Relaxed surfaces of VPtAl (P63/mmc)

Miller indices refer to the conventional cell with roughly a = 4.3 Å, c = 5.4 Å. A slab's termination, or an adsorbate's site, needn't be the most stable one. Unless it was free, the lattice is the bulk crystal's, which may come from another functional.

A (0001) slab (8 Al, 8 Pt and 8 V atoms, net moment 0.8 μB), relaxed in r2SCAN:
24
Lattice="4.3872 0 0 0 7.5989 0 0 0 25.1353" pbc="T T F"
V 0 0.016 7.67
Pt 0 2.497 8.602
Al 0 5.029 8.612
Pt 2.194 6.389 8.58
Al 2.194 1.299 8.848
V 2.194 3.866 9.804
V 0 7.58 10.04
Al 0 2.555 11.08
Al 2.194 6.351 11.197
Pt 0 5.081 11.283
Pt 2.194 1.295 11.439
V 2.194 3.837 12.48
V 0 7.561 12.655
Pt 0 2.505 13.697
Al 0 5.047 13.938
Pt 2.194 6.318 13.852
Al 2.194 1.244 14.055
V 2.194 3.819 15.095
V 0 7.533 15.332
Al 0 2.5 16.288
Pt 2.194 1.302 16.533
Al 2.194 6.369 16.524
Pt 0 5.01 16.556
V 2.194 3.784 17.466

A (0001) slab (4 Al, 4 Pt and 4 V atoms, net moment 0.5 μB), relaxed in r2SCAN with the first 6 atoms held:
12
Lattice="4.3872 0 0 -2.1936 3.7994 0 0 0 23.8134" pbc="T T F"
Al 2.194 1.266 9.924
Pt 0 2.533 9.924
V 0 0 11.246
Pt 2.194 1.266 12.568
Al 0 2.533 12.568
V 0 0 13.89
Al 0 2.533 7.236
Pt 2.194 1.266 7.464
V 0 0 8.558
Al 2.194 1.266 15.1
Pt 0 2.533 15.394
V 0 0 16.277

A (10-12) slab (10 Al, 10 Pt and 10 V atoms, net moment 2.1 μB), relaxed in r2SCAN:
30
Lattice="4.3872 0 0 0 9.2576 0 0 0 23.9639" pbc="T T F"
Al 0 4.318 7.459
Pt 2.194 9.156 7.602
V 2.194 6.22 7.655
V 0 1.568 7.784
Pt 2.194 3.169 7.872
Al 0 7.995 7.96
Pt 0 5.909 9.447
Al 2.194 1.361 9.626
V 2.194 7.668 9.81
V 0 3.013 9.875
Al 2.194 4.725 9.967
Pt 0 0.168 10.224
Al 0 7.35 11.643
Pt 2.194 2.864 11.725
V 0 4.53 11.982
V 2.194 9.159 11.982
Pt 2.194 6.196 12.239
Al 0 1.711 12.321
Pt 0 8.892 13.74
Al 2.194 4.335 13.997
V 0 6.047 14.089
V 2.194 1.392 14.154
Al 2.194 7.699 14.338
Pt 0 3.152 14.517
Al 0 1.065 16.004
Pt 2.194 5.891 16.092
V 0 7.492 16.18
V 2.194 2.841 16.309
Pt 2.194 9.162 16.362
Al 0 4.743 16.505

A (11-20) slab (10 Al, 10 Pt and 10 V atoms), relaxed in r2SCAN:
30
Lattice="5.2877 0 0 0 7.5989 0 0 0 23.3344" pbc="T T F"
Al 1.321 2.552 7.199
Al 3.967 5.047 7.199
Pt 3.965 2.453 7.306
Pt 1.323 5.146 7.306
V 0 0 7.377
V 2.644 0 7.377
V 0 3.799 9.419
V 2.644 3.799 9.419
Pt 1.322 1.259 9.48
Al 3.966 1.304 9.51
Al 1.321 6.295 9.51
Pt 3.965 6.339 9.48
V 0 0 11.667
V 2.644 0 11.667
Al 1.322 2.528 11.667
Pt 3.966 2.574 11.667
Pt 1.322 5.025 11.667
Al 3.966 5.071 11.667
Al 3.966 1.304 13.825
Al 1.321 6.295 13.825
Pt 1.322 1.259 13.855
V 0 3.799 13.915
V 2.644 3.799 13.915
Pt 3.965 6.339 13.855
V 0 0 15.958
V 2.644 0 15.957
Pt 3.965 2.453 16.028
Pt 1.323 5.146 16.028
Al 1.321 2.552 16.136
Al 3.967 5.047 16.136

A (10-13) slab (28 Al, 28 Pt and 28 V atoms, net moment 1.6 μB), relaxed in r2SCAN:
84
Lattice="8.7744 0 0 2.1936 12.5651 0 0 0 25.7522" pbc="T T F"
V 8.771 0.243 7.582
Pt 8.775 2.973 7.739
Pt 4.387 3.054 7.822
Al 2.234 1.778 8.044
Al 6.539 1.78 8.027
V 2.189 4.577 8.266
V 6.587 4.578 8.255
Al 2.184 7.328 8.346
Al 6.593 7.322 8.331
Pt 8.777 6.137 8.574
Pt 4.388 6.182 8.627
V 4.38 9.193 8.877
V 8.784 9.199 8.871
Pt 4.338 11.941 8.918
Pt 8.822 11.958 8.947
Al 6.579 10.929 9.535
V 4.394 1.123 9.619
Al 2.197 10.913 9.692
V 8.768 1.204 9.777
Al 4.386 4.073 10.036
Al 8.776 4.061 9.994
Pt 2.195 2.818 10.511
Pt 6.579 2.822 10.488
V 6.58 5.645 10.55
Pt 6.584 8.556 10.531
V 2.195 5.644 10.558
Pt 2.193 8.533 10.572
Al 8.767 7.306 10.919
Al 4.397 7.318 10.961
V 4.401 10.202 11.249
V 8.762 10.214 11.248
Al 2.205 0.431 11.278
Al 6.572 0.457 11.337
Pt 6.578 11.937 11.983
Pt 2.199 11.981 12.038
V 4.396 2.218 12.101
V 8.763 2.259 12.132
Pt 8.777 5.175 12.326
Pt 4.384 5.181 12.361
Al 2.194 3.959 12.819
Al 6.579 3.976 12.811
V 2.194 6.784 12.876
V 6.581 6.784 12.876
Al 2.193 9.61 12.933
Al 6.583 9.593 12.941
Pt 4.385 8.394 13.426
Pt 8.778 8.388 13.391
V 4.398 11.31 13.62
Pt 2.188 1.588 13.714
V 8.766 11.351 13.652
Pt 6.583 1.632 13.77
Al 4.396 0.547 14.415
Al 8.763 0.573 14.474
V 4.4 3.355 14.504
V 8.76 3.367 14.503
Al 4.394 6.263 14.833
Al 8.765 6.251 14.791
Pt 2.194 5.035 15.181
Pt 6.578 5.013 15.221
V 2.192 7.925 15.195
V 6.581 7.924 15.202
Pt 2.192 10.751 15.242
Pt 6.583 10.747 15.264
Al 8.776 9.496 15.717
Al 4.386 9.507 15.758
V 4.393 12.365 15.975
Al 2.19 2.656 16.061
V 8.767 12.446 16.133
Al 6.582 2.639 16.217
Pt 4.34 1.61 16.806
Pt 8.824 1.628 16.834
V 4.378 4.37 16.881
V 8.782 4.376 16.876
Pt 8.774 7.387 17.125
Pt 4.384 7.431 17.178
Al 2.203 6.241 17.406
Al 6.568 6.247 17.421
V 2.198 8.992 17.486
V 6.574 8.991 17.498
Al 2.153 11.791 17.708
Al 6.622 11.789 17.725
Pt 8.775 10.515 17.93
Pt 4.387 10.596 18.013
V 2.197 0.761 18.17

A (11-24) slab (20 Al, 20 Pt and 20 V atoms), relaxed in r2SCAN:
60
Lattice="7.5989 0 0 0 10.2445 0 0 0 24.75" pbc="T T F"
V 7.524 0.143 7.466
Al 1.262 2.582 7.481
V 0.074 5.266 7.466
Al 6.337 7.704 7.482
Pt 6.368 2.734 7.604
Pt 1.23 7.856 7.603
Pt 2.472 0.534 8.235
Pt 5.127 5.656 8.234
Al 4.956 0.732 8.371
V 3.813 3.247 8.39
Al 2.642 5.854 8.371
V 3.785 8.369 8.39
V 7.518 1.42 9.628
Pt 1.304 3.986 9.591
V 0.082 6.542 9.629
Pt 6.294 9.108 9.591
Al 6.331 4.065 9.729
Al 1.268 9.186 9.728
Al 2.519 1.921 10.456
Al 5.08 7.043 10.455
Pt 5.041 2.037 10.69
V 3.772 4.567 10.658
Pt 2.558 7.16 10.69
V 3.826 9.689 10.658
V 7.593 2.771 11.841
V 0.006 7.893 11.841
Al 6.349 0.185 11.858
Pt 1.3 0.274 11.931
Al 1.25 5.307 11.858
Pt 6.299 5.396 11.931
Pt 2.5 3.306 12.819
Pt 5.099 8.428 12.819
V 3.805 0.809 12.909
Al 5.05 3.395 12.892
V 3.793 5.931 12.909
Al 2.549 8.517 12.892
Pt 6.358 1.542 14.06
V 7.572 4.135 14.092
Pt 1.241 6.665 14.06
V 0.027 9.258 14.092
Al 1.281 1.658 14.294
Al 6.318 6.781 14.295
Al 2.532 4.638 15.022
Al 5.067 9.759 15.021
V 3.881 2.159 15.122
V 3.718 7.282 15.121
Pt 5.104 4.716 15.159
Pt 2.495 9.838 15.159
V 7.585 0.333 16.36
Al 6.442 2.848 16.379
V 0.014 5.455 16.36
Al 1.157 7.97 16.379
Pt 1.327 3.046 16.515
Pt 6.271 8.168 16.516
Pt 5.03 0.846 17.146
Pt 2.569 5.968 17.147
Al 2.538 0.998 17.269
V 3.874 3.437 17.284
Al 5.061 6.12 17.268
V 3.725 8.558 17.284
